Relaxed point defects in AlLiBe6Zn8S16 (P1)

Each is one defect in a periodic cell, named by the atoms that it adds and removes. Nearby atoms may have rearranged, and its site needn't be the most stable one. Unless it was free, the lattice is the bulk crystal's, which may come from another functional.

P in place of one S atom (Al2Be12Li2PS31Zn16, charge +1), loosely relaxed in r2SCAN+rVV10:
64
Lattice="-0.4328 7.3 -8.6927 -0.4302 -7.3043 -8.6965 -8.7155 -7.3006 0.0046" pbc="T T T"
Be -3.326 -0.963 -15.564
S -2.01 -2.615 -15.277
Li -6.861 -4.739 -14.896
S -4.708 -0.823 -13.98
S -4.824 -4.726 -13.888
Zn -1.064 0.925 -13.352
S -8.535 -4.478 -13.338
Be -1.025 -2.777 -13.35
S -8.504 -8.33 -12.992
Be -4.519 -6.362 -12.674
Zn -4.575 -2.773 -12.716
S -2.442 -2.854 -11.785
S -2.675 -6.262 -11.709
S -2.726 1.002 -11.749
Be -7.385 -0.928 -11.366
Zn -7.415 -4.548 -11.349
Be -7.359 -8.238 -11.21
S -6.138 -6.503 -11.23
S -6.145 -2.608 -10.997
S -6.142 -9.942 -10.95
Zn -2.278 -0.925 -10.568
Be -2.388 2.726 -10.555
Be -2.398 -4.533 -10.518
S -9.005 -0.932 -9.898
S -8.844 -8.217 -9.68
S -9.121 -11.921 -9.621
S -9.109 -4.596 -9.647
Be -5.067 -2.572 -9.177
Zn -5.064 0.847 -9.2
Be -5.148 -10.029 -9.075
Zn -5.139 -6.401 -9.133
S -3.933 -4.39 -9.013
S -3.876 2.834 -9.034
S -3.882 -8.34 -8.758
S -3.715 -1.025 -8.788
Al -8.855 -13.845 -8.452
Al -8.725 -6.413 -8.355
Zn -8.841 -2.663 -8.361
Zn -8.676 -10.064 -8.232
S -6.635 -2.04 -7.72
P -6.714 0.202 -7.667
S -6.525 -10.15 -7.536
S -6.718 -6.286 -7.446
Zn -2.923 -4.497 -6.898
Be -2.807 -0.961 -6.865
Zn -2.906 2.776 -6.903
S -1.675 -6.516 -6.802
S -1.619 0.798 -6.776
S -1.56 -2.638 -6.573
Zn -6.42 -8.275 -6.193
Li -6.464 -4.261 -6.241
Zn -6.295 -0.667 -5.606
S -4.445 -4.672 -5.219
S -4.107 -0.835 -5.166
Be -0.563 -2.77 -4.681
S -8.107 -4.424 -4.628
Zn -0.575 0.921 -4.649
S -8.018 -8.34 -4.482
Be -4.191 -6.381 -4.064
Zn -4.119 -2.828 -3.936
S -1.985 -2.892 -3.101
S -5.727 -6.505 -2.578
Zn -7.002 -4.549 -2.634
Zn -2.059 -0.954 -1.888

P in place of one S atom (Al4Be24Li4PS63Zn32, charge -1), relaxed in r2SCAN+rVV10:
128
Lattice="-8.284 -7.2984 8.6992 -8.2866 7.3059 8.703 -9.1496 7.3015 -8.6862" pbc="T T T"
S -10.377 8.086 -6.802
Be -9.295 4.565 -4.656
S -8.012 6.247 -4.426
Zn -12.866 4.538 -3.99
Be -12.867 8.219 -4.02
S -10.729 4.47 -3.094
S -10.978 8.302 -3.055
Zn -6.997 2.767 -2.631
S -14.443 8.105 -2.535
S -14.429 4.672 -2.272
S -5.708 4.679 -2.276
S -14.428 11.987 -2.266
Be -10.685 2.757 -1.872
Zn -10.655 6.382 -1.829
S -8.455 6.396 -1.05
S -8.711 2.709 -0.965
Zn -4.7 0.891 -0.451
Zn -13.516 0.895 -0.374
S -12.144 2.866 -0.368
Be -13.408 4.6 -0.388
Zn -13.413 8.198 -0.444
S -3.447 2.862 -0.345
S -12.151 10.161 -0.344
S -12.128 6.285 -0.058
Al -16.974 0.886 0.34
Al -8.325 0.879 0.297
Al -17.033 8.185 0.294
Zn -16.972 4.527 0.419
Zn -8.275 4.573 0.424
Zn -16.95 11.912 0.427
S -6.12 4.544 1.123
S -14.823 4.588 1.121
S -14.813 11.824 1.142
S -6.317 0.924 1.207
S -15.031 8.256 1.211
P -15 1.048 1.307
Be -11.165 -0.959 1.83
Be -2.436 -0.951 1.83
Zn -11.222 2.788 1.765
Be -11.149 6.349 1.831
S -9.919 0.791 1.896
S -18.626 8.089 1.902
S -9.91 8.092 1.908
S -18.567 4.681 2.118
S -9.859 4.684 2.115
S -18.565 11.997 2.117
Zn -5.997 -0.966 2.531
Zn -14.739 -0.872 2.452
Li -6.025 2.768 2.549
Zn -14.713 6.365 2.522
Li -14.721 2.889 2.632
Li -14.735 10.08 2.57
S -12.547 -0.82 3.423
S -3.844 -0.814 3.417
S -12.551 6.497 3.421
S -12.643 2.627 3.534
S -3.963 2.611 3.508
S -12.668 9.911 3.517
Be -8.87 -2.748 4.039
Zn -17.563 0.892 4
Zn -8.887 0.906 4.038
Be -8.869 4.56 4.038
S -16.438 2.877 4.135
S -7.707 2.859 4.099
Be -17.591 4.566 4.052
Zn -17.596 8.209 4.054
S -16.426 10.161 4.104
S -7.585 -1.032 4.258
S -16.294 6.277 4.261
S -7.581 6.27 4.253
Zn -12.43 -2.742 4.686
Be -12.438 0.905 4.656
Zn -21.153 4.548 4.712
Zn -12.414 4.554 4.708
Be -21.157 8.22 4.674
Be -12.434 8.22 4.672
S -10.3 -2.834 5.605
S -19.021 4.476 5.614
S -10.287 4.474 5.615
S -10.556 0.998 5.661
S -19.271 8.303 5.659
S -10.562 8.301 5.66
Zn -6.573 -4.563 6.091
Be -15.23 -0.934 6.08
Be -6.504 -0.937 6.084
Zn -15.283 2.766 6.081
Zn -6.566 2.773 6.076
Be -15.223 6.375 6.088
S -22.71 8.106 6.141
S -14.009 0.802 6.155
S -14.008 8.109 6.157
S -13.991 4.687 6.427
Be -10.252 -4.547 6.826
Be -18.969 2.749 6.825
Be -10.247 2.752 6.827
Zn -10.215 -0.93 6.876
Zn -18.953 6.379 6.895
Zn -10.211 6.38 6.892
S -8.013 -0.911 7.643
S -16.734 6.403 7.643
S -8.026 6.409 7.628
S -8.312 -4.601 7.716
S -17.003 2.711 7.748
S -8.284 2.72 7.737
Zn -12.985 0.891 8.242
Be -12.995 -2.695 8.307
Be -21.704 4.621 8.327
Be -12.994 4.611 8.311
S -11.726 2.864 8.352
S -11.701 -1.027 8.637
S -20.41 6.281 8.64
S -11.71 6.277 8.642
Al -16.605 0.88 9.001
Zn -16.559 4.579 9.124
S -14.405 4.547 9.825
S -14.598 0.931 9.908
Zn -10.75 -4.525 10.49
Be -10.711 -0.961 10.523
Zn -19.475 2.795 10.49
Zn -10.739 2.8 10.482
S -18.138 4.688 10.817
Zn -14.277 -0.959 11.231
Li -14.304 2.772 11.255
S -12.115 -0.812 12.106
S -12.23 2.614 12.195
Zn -17.157 0.913 12.755
S -15.986 2.866 12.8
Be -14.792 -0.913 14.789

P in place of one S atom (Al4Be24Li4PS63Zn32, atomic moments summing to 0.5 μB), relaxed in r2SCAN+rVV10:
128
Lattice="-8.284 -7.2984 8.6992 -8.2866 7.3059 8.703 -9.1496 7.3015 -8.6862" pbc="T T T"
S -10.393 8.101 -6.784
Be -9.302 4.556 -4.656
S -8.028 6.263 -4.396
Zn -12.862 4.544 -3.995
Be -12.878 8.222 -4.018
S -10.727 4.474 -3.092
S -10.998 8.304 -3.031
Zn -6.993 2.766 -2.639
S -14.445 8.112 -2.531
S -14.425 4.682 -2.272
S -5.71 4.683 -2.273
Be -10.662 2.757 -1.883
Zn -10.659 6.376 -1.813
S -8.701 2.714 -0.969
S -8.458 6.4 -1.04
Zn -13.392 0.945 -0.451
Zn -4.705 0.893 -0.459
S -12.117 2.89 -0.358
Be -13.413 4.603 -0.396
Zn -13.419 8.206 -0.443
S -3.45 2.864 -0.35
S -12.169 10.182 -0.332
S -12.142 6.284 -0.051
Al -17.09 0.923 0.304
Al -8.312 0.881 0.29
Al -17.032 8.191 0.305
Zn -16.994 4.573 0.419
Zn -8.263 4.573 0.427
Zn -16.98 11.914 0.435
S -14.833 4.498 1.117
S -6.113 4.548 1.128
S -14.826 11.946 1.145
P -14.993 0.857 1.177
S -6.31 0.93 1.206
S -15.029 8.228 1.223
Be -11.142 -0.951 1.829
Be -2.452 -0.953 1.828
Zn -11.167 2.791 1.777
Be -11.152 6.35 1.832
S -9.901 0.791 1.901
S -18.631 8.097 1.903
S -9.92 8.097 1.907
S -18.574 4.688 2.117
S -9.85 4.695 2.118
S -18.572 12.006 2.123
Zn -6 -0.964 2.525
Li -6.026 2.772 2.55
Zn -14.712 6.317 2.518
Li -14.74 10.116 2.526
Zn -14.69 -0.893 2.636
Li -14.701 2.824 2.655
S -3.847 -0.808 3.418
S -12.559 6.486 3.415
S -12.51 -0.817 3.45
S -12.633 2.597 3.516
S -3.969 2.619 3.519
S -12.685 9.916 3.509
Be -8.868 -2.742 4.036
Zn -17.611 0.891 4.043
Zn -8.867 0.911 4.048
Be -17.591 4.557 4.04
Be -8.863 4.568 4.042
Zn -17.581 8.21 4.039
S -16.437 2.847 4.106
S -7.702 2.869 4.102
S -16.417 10.169 4.091
S -7.58 -1.031 4.258
S -16.295 6.262 4.252
S -7.578 6.279 4.259
Zn -12.426 -2.764 4.707
Be -12.413 0.908 4.69
Zn -12.42 4.547 4.701
Zn -21.15 4.559 4.714
Be -21.146 8.228 4.666
Be -12.448 8.219 4.663
S -10.297 -2.826 5.604
S -19.013 4.473 5.612
S -10.292 4.474 5.611
S -10.569 8.308 5.649
S -10.536 1.008 5.673
S -19.26 8.31 5.651
Zn -6.562 -4.544 6.068
Be -15.228 -0.927 6.111
Be -6.503 -0.928 6.082
Zn -15.287 2.76 6.08
Zn -6.561 2.78 6.072
Be -15.221 6.37 6.079
S -22.705 8.12 6.146
S -14.004 0.805 6.16
S -14.011 8.105 6.15
S -22.712 4.704 6.44
S -13.993 4.678 6.416
Be -10.269 -4.541 6.816
Be -18.979 2.76 6.838
Be -10.24 2.761 6.838
Zn -10.22 -0.927 6.883
Zn -18.927 6.385 6.875
Zn -10.23 6.385 6.876
S -8.012 -0.896 7.641
S -16.725 6.403 7.638
S -8.031 6.426 7.634
S -8.313 -4.567 7.707
S -17.007 2.715 7.739
S -8.27 2.733 7.748
Be -12.995 -2.69 8.309
Zn -12.982 0.9 8.254
Be -12.995 4.611 8.306
Be -21.699 4.652 8.321
S -11.722 2.87 8.354
S -11.703 -1.022 8.639
S -20.393 6.301 8.636
S -11.71 6.28 8.636
Al -16.607 0.889 9.005
Zn -16.553 4.581 9.12
S -14.402 4.549 9.82
S -14.599 0.938 9.91
Zn -10.782 -4.499 10.49
Be -10.718 -0.95 10.524
Zn -19.476 2.801 10.496
Zn -10.748 2.803 10.483
S -18.136 4.692 10.814
Zn -14.278 -0.953 11.229
Li -14.304 2.778 11.252
S -12.116 -0.803 12.109
S -12.234 2.62 12.197
Zn -17.161 0.916 12.748
S -15.989 2.869 12.796
Be -14.786 -0.903 14.785
